Relaxed surfaces of LiCuLu2Se4 (P2/m)

Miller indices refer to the conventional cell with roughly a = 6.9 Å, b = 4.0 Å, c = 13.0 Å, beta = 99.8°. A slab's termination, or an adsorbate's site, needn't be the most stable one. Unless it was free, the lattice is the bulk crystal's, which may come from another functional.

A (001) slab (2 Cu, 2 Li, 4 Lu and 8 Se atoms), relaxed in r2SCAN+rVV10:
16
Lattice="3.9694 0 0 0 6.8606 0 0 0 26.3976" pbc="T T F"
Cu 0 3.468 8.061
Se 1.985 4.704 8.283
Se 0 1.153 8.372
Lu 1.985 2.303 9.971
Lu 0 5.794 10.011
Se 1.985 0.044 11.603
Se 0 3.494 11.584
Li 0 1.198 13.199
Li 1.985 4.629 13.199
Se 1.985 2.353 14.794
Se 0 5.764 14.814
Lu 1.985 0.094 16.427
Lu 0 3.463 16.387
Se 0 1.244 18.026
Se 1.985 4.553 18.115
Cu 0 5.789 18.336

A (10-2) slab (8 Cu, 8 Li, 16 Lu and 32 Se atoms), relaxed in r2SCAN+rVV10:
64
Lattice="7.9387 0 0 0 17.085 0 0 0 25.5138" pbc="T T F"
Se 3.984 8.344 7.789
Se 7.925 8.344 7.789
Li 5.954 6.845 7.907
Se 0.016 12.135 8.166
Se 3.953 12.135 8.166
Lu 1.985 10.246 8.273
Lu 5.954 10.285 8.3
Se 1.985 15.283 9.549
Se 5.954 15.28 9.529
Se 1.985 1.996 9.825
Se 5.954 2.014 9.848
Cu 0.003 13.859 9.877
Cu 3.966 13.859 9.877
Lu 3.977 0.149 9.986
Lu 7.931 0.149 9.986
Li 0.065 3.809 10.267
Li 3.905 3.809 10.267
Se 5.954 5.916 10.331
Se 1.985 5.91 10.401
Cu 3.973 11.242 10.438
Cu 7.936 11.242 10.438
Lu 0.024 7.875 10.52
Lu 3.945 7.875 10.52
Se 1.985 9.85 10.939
Se 5.954 9.845 10.959
Se 0.008 12.946 12.188
Se 3.961 12.946 12.188
Lu 5.954 14.846 12.331
Lu 1.985 14.855 12.33
Se 0.003 16.851 12.624
Se 3.967 16.851 12.624
Li 5.954 1.728 12.75
Li 1.985 1.715 12.764
Se 3.972 3.677 12.89
Se 7.936 3.677 12.89
Lu 1.985 5.681 13.183
Lu 5.954 5.672 13.184
Se 3.978 7.581 13.326
Se 7.93 7.581 13.326
Se 1.985 10.683 14.555
Se 5.954 10.677 14.575
Lu 3.993 12.653 14.993
Lu 7.915 12.653 14.993
Cu 0.003 9.285 15.076
Cu 3.966 9.285 15.076
Se 5.954 14.617 15.112
Se 1.985 14.612 15.182
Li 4.034 16.718 15.247
Li 7.874 16.718 15.247
Lu 0.008 3.293 15.528
Lu 3.962 3.293 15.528
Cu 3.973 6.668 15.637
Cu 7.935 6.668 15.637
Se 1.985 1.428 15.666
Se 5.954 1.446 15.689
Se 1.985 5.247 15.985
Se 5.954 5.244 15.965
Lu 1.985 10.242 17.213
Lu 5.954 10.281 17.241
Se 3.986 8.392 17.348
Se 7.922 8.392 17.348
Li 1.985 13.682 17.607
Se 0.014 12.183 17.725
Se 3.955 12.183 17.725
